Relaxed surfaces of ScMoO4 (P-1)

Miller indices refer to the conventional cell with roughly a = 4.8 Å, b = 5.6 Å, c = 5.0 Å, alpha = 90.0°, beta = 91.5°, gamma = 90.0°. A slab's termination, or an adsorbate's site, needn't be the most stable one. Unless it was free, the lattice is the bulk crystal's, which may come from another functional.

A (100) slab (6 Mo, 24 O and 6 Sc atoms), relaxed in r2SCAN:
36
Lattice="5.1208 0 0 0.1621 5.5903 0 0 0 31.728" pbc="T T F"
O 3.957 4.355 7.373
Mo 3.742 4.508 9.032
O 2.032 4.259 9.466
O 4.095 0.532 9.584
O 4.676 3.236 9.981
Sc 3.98 1.699 11.278
Sc 1.153 3.803 11.283
O 2.531 0.527 12.11
O 0.507 2.123 12.189
O 2.977 3.413 12.183
O 5.203 5.105 12.307
Mo 1.13 0.649 13.442
Mo 3.354 4.742 13.519
O 4.267 0.519 14.363
O 1.78 4.685 14.645
O 1.596 1.889 14.695
O 4.146 3.407 14.758
Sc 3.419 1.764 15.802
Sc 0.673 3.51 15.926
O 5.068 1.868 16.97
O 2.497 3.386 17.033
O 2.312 0.59 17.083
O 4.946 4.756 17.365
Mo 0.739 0.532 18.209
Mo 2.963 4.625 18.286
O 4.01 0.17 19.421
O 1.115 1.862 19.545
O 3.585 3.151 19.539
O 1.562 4.747 19.618
Sc 2.94 1.471 20.445
Sc 0.112 3.576 20.45
O 4.537 2.038 21.747
O 5.119 4.742 22.144
O 2.061 1.016 22.262
Mo 0.35 0.767 22.696
O 0.135 0.919 24.355

A (100) slab (10 Mo, 40 O and 10 Sc atoms), relaxed in r2SCAN:
60
Lattice="5.1208 0 0 0.1621 5.5903 0 0 0 41.3382" pbc="T T F"
O 3.959 4.373 7.374
Mo 3.742 4.521 9.032
O 2.031 4.268 9.463
O 4.093 0.544 9.589
O 4.676 3.247 9.979
Sc 3.973 1.715 11.279
Sc 1.155 3.805 11.28
O 2.536 0.532 12.113
O 0.508 2.121 12.184
O 2.977 3.419 12.178
O 5.209 5.098 12.321
Mo 1.131 0.651 13.442
Mo 3.358 4.744 13.524
O 4.26 0.523 14.371
O 1.775 4.678 14.632
O 1.594 1.892 14.695
O 4.14 3.399 14.757
Sc 3.397 1.755 15.817
Sc 0.673 3.523 15.923
O 5.05 1.89 16.957
O 2.256 0.532 17.075
O 2.526 3.4 17.064
O 4.948 4.792 17.302
Mo 0.691 0.561 18.184
Mo 3.007 4.604 18.351
O 3.861 0.379 19.237
O 1.169 1.768 19.469
O 1.438 4.629 19.45
O 3.764 3.269 19.574
Sc 3.002 1.636 20.621
Sc 0.297 3.428 20.718
O 4.656 1.795 21.764
O 1.861 0.435 21.888
O 2.13 3.295 21.87
O 4.559 4.685 22.101
Mo 0.292 0.46 22.987
Mo 2.607 4.503 23.154
O 3.471 0.271 24.036
O 0.773 1.664 24.274
O 1.043 4.531 24.263
O 3.369 3.173 24.381
Sc 2.626 1.541 25.415
Sc 5.023 3.309 25.521
O 4.28 1.664 26.581
O 1.705 3.172 26.644
O 1.524 0.386 26.706
O 4.159 4.541 26.968
Mo 5.061 0.32 27.814
Mo 2.167 4.413 27.896
O 3.372 5.556 29.018
O 0.322 1.645 29.16
O 2.791 2.942 29.154
O 0.762 4.532 29.225
Sc 2.144 1.259 30.058
Sc 4.446 3.349 30.059
O 3.744 1.816 31.359
O 4.326 4.52 31.749
O 1.268 0.795 31.875
Mo 4.678 0.543 32.306
O 4.46 0.691 33.965

A (-111) slab (8 Mo, 32 O and 8 Sc atoms), relaxed in r2SCAN:
48
Lattice="6.7391 0 0 3.1758 6.5684 0 0 0 27.0088" pbc="T T F"
O 7.267 2.668 7.744
O 3.341 2.929 7.77
O 5.883 4.853 8.126
Sc 3.98 4.936 8.563
O 0.954 0.402 8.661
Mo 2.184 1.983 8.699
O 8.576 5.292 8.688
Mo 7.25 4.016 9.019
Sc 5.699 0.923 9.274
O 3.654 0.943 9.6
O 5.905 2.796 9.98
O 1.809 2.911 10.276
O 3.987 4.759 10.564
O 6.656 4.91 10.926
O 5.839 0.198 11.138
Sc 3.855 0.262 11.545
Mo 5.342 3.754 11.753
O 1.734 0.589 11.946
O 4.075 2.452 11.972
Mo 3.709 5.809 12.165
Sc 1.993 2.806 12.335
O 6.755 2.833 12.739
O 2.33 4.733 12.963
O 5.013 4.796 13.362
O 3.969 0.147 13.647
O 6.652 0.21 14.046
O 2.227 2.11 14.269
Sc 6.989 2.137 14.674
Mo 8.449 5.702 14.844
O 4.907 2.491 15.037
O 7.248 4.354 15.063
Mo 3.64 1.189 15.256
Sc 5.127 4.681 15.464
O 3.143 4.745 15.87
O 2.326 0.033 16.083
O 4.995 0.184 16.445
O 7.173 2.032 16.733
O 3.077 2.148 17.029
O 5.328 4 17.409
Sc 3.284 4.02 17.735
Mo 1.732 0.927 17.99
Mo 6.798 2.96 18.31
O 8.029 4.541 18.348
O 3.582 6.22 18.321
Sc 5.002 0.007 18.446
O 3.099 0.09 18.883
O 5.641 2.014 19.239
O 1.716 2.275 19.265

A (001) slab (6 Mo, 24 O and 6 Sc atoms), relaxed in r2SCAN:
36
Lattice="4.8226 0 0 0.1354 5.591 0 0 0 29.4632" pbc="T T F"
O 4.207 2.342 7.512
O 3.901 5.322 7.47
Sc 2.776 3.715 8.314
Mo 4.756 0.884 8.396
O 1.358 5.179 8.731
O 1.555 2.161 8.925
O 3.891 0.75 10.024
O 3.524 3.62 10.13
Sc 2.3 2.025 10.794
Mo 4.721 4.818 11.196
O 1.129 3.539 11.641
O 1.044 0.686 11.772
O 3.464 4.8 12.563
O 3.387 1.943 12.68
Mo 4.608 0.687 13.272
Sc 2.119 3.593 13.593
O 0.982 1.978 14.16
O 0.698 4.852 14.35
O 3.417 0.463 15.113
O 3.133 3.336 15.303
Sc 1.996 1.721 15.871
Mo 4.33 4.628 16.191
O 0.728 3.372 16.783
O 0.651 0.515 16.9
O 3.071 4.629 17.692
O 2.986 1.775 17.822
Mo 4.217 0.497 18.267
Sc 1.815 3.29 18.669
O 0.592 1.694 19.334
O 0.224 4.564 19.439
O 2.56 3.154 20.538
O 2.758 0.136 20.733
Sc 1.34 1.6 21.149
Mo 4.182 4.43 21.067
O 4.731 2.973 21.951
O 0.349 5.584 21.993
